Relaxed crystal structures

La5InSe4 (I4/m), relaxed in r2SCAN+rVV10:
{"group": "I4/m", "cell": {"a": 9.79, "c": 6.171}, "sites": [["La", "2a", 0, 0, 0], ["La", "8h", 0.1936, 0.3978, 0], ["In", "2b", 0, 0, 0.5], ["Se", "8h", 0.1025, 0.6994, 0]]}

In2Ta2NbSe6 (R32), relaxed in r2SCAN+rVV10:
{"group": "R32", "cell": {"a": 6.021, "c": 24.642}, "sites": [["In", "6c", 0, 0, 0.1643], ["Ta", "6c", 0, 0, 0.333], ["Nb", "3a", 0, 0, 0], ["Se", "18f", 0.0021, 0.3376, 0.0671]]}
